Relaxed point defects in Ti6N (P-31m)

Each is one defect in a periodic cell, named by the atoms that it adds and removes. Nearby atoms may have rearranged, and its site needn't be the most stable one. Unless it was free, the lattice is the bulk crystal's, which may come from another functional.

One interstitial N atom (N13Ti72), relaxed in r2SCAN with the lattice free:
85
Lattice="5.1168 -8.8626 -4.7599 -10.2337 0 -4.7599 5.1168 8.8626 -4.7599" pbc="T T T"
Ti -0.837 -1.46 -13.058
Ti -0.831 1.441 -13.052
Ti 1.672 -0.011 -13.045
Ti 3.445 -0.003 -10.759
Ti 0.837 1.435 -10.754
Ti -1.728 -2.992 -10.749
Ti 0.836 -1.457 -10.75
Ti -1.675 -0.011 -10.749
Ti -1.729 2.971 -10.749
N -2.562 -4.442 -9.523
N -0.002 -0.009 -9.523
N 5.102 0 -9.516
N -2.562 4.424 -9.523
N 2.558 4.407 -9.529
N -5.106 8.859 -9.516
Ti -0.843 -7.43 -8.286
Ti -3.392 -5.891 -8.291
Ti 1.716 -5.884 -8.296
Ti -6.005 -4.436 -8.296
Ti -0.888 -4.444 -8.295
Ti 4.224 -4.436 -8.288
Ti -3.396 -2.992 -8.296
Ti 1.715 -2.994 -8.296
Ti 6.833 -2.993 -8.298
Ti -5.96 -1.457 -8.295
Ti -0.841 -1.456 -8.296
Ti 4.271 -1.451 -8.292
Ti -3.448 -0.011 -8.296
Ti 1.668 -0.004 -8.291
Ti 6.787 -0.006 -8.298
Ti -5.96 1.435 -8.291
Ti -0.837 1.442 -8.295
Ti 4.278 1.442 -8.285
Ti -3.394 2.971 -8.296
Ti 1.726 2.973 -8.286
Ti 6.841 2.975 -8.288
Ti -6.009 4.414 -8.292
Ti -0.892 4.417 -8.296
Ti 4.243 4.403 -8.313
Ti -3.399 5.865 -8.288
Ti 1.762 5.888 -8.324
Ti -0.864 7.402 -8.313
N 2.555 7.376 -7.143
Ti 0.824 -7.401 -5.972
Ti -1.722 -5.89 -6
Ti 3.395 -5.884 -5.989
Ti -4.232 -4.449 -5.993
Ti 0.887 -4.436 -5.997
Ti 5.998 -4.444 -5.99
Ti -6.841 -2.998 -5.997
Ti -1.723 -2.993 -5.987
Ti 3.396 -2.994 -5.989
Ti -4.286 -1.46 -5.987
Ti 0.839 -1.451 -5.993
Ti 5.951 -1.456 -5.989
Ti -6.795 -0.011 -6
Ti -1.676 -0.006 -5.987
Ti 3.442 -0.004 -5.995
Ti -4.292 1.441 -5.993
Ti 0.832 1.442 -6
Ti 5.948 1.442 -5.99
Ti -6.848 2.972 -5.995
Ti -1.731 2.975 -5.997
Ti 3.384 2.973 -5.999
Ti -4.235 4.426 -5.989
Ti 0.868 4.403 -5.972
Ti 6.002 4.417 -5.989
Ti -1.731 5.871 -5.989
Ti 3.349 5.888 -5.961
Ti 0.87 7.433 -5.961
N 2.553 -4.442 -4.763
N -5.134 -0.004 -4.769
N 0.008 0 -4.769
N 5.112 -0.009 -4.763
N -2.56 4.421 -4.763
N 2.553 4.407 -4.756
Ti -0.876 -1.429 -3.564
Ti -3.454 -0.055 -3.564
Ti -0.83 1.462 -3.553
Ti 1.724 -2.992 -3.536
Ti 1.666 -0.003 -3.526
Ti 1.716 2.973 -3.525
Ti 0.857 -1.461 -1.212
Ti -1.67 -0.055 -1.201
Ti 0.837 1.433 -1.239
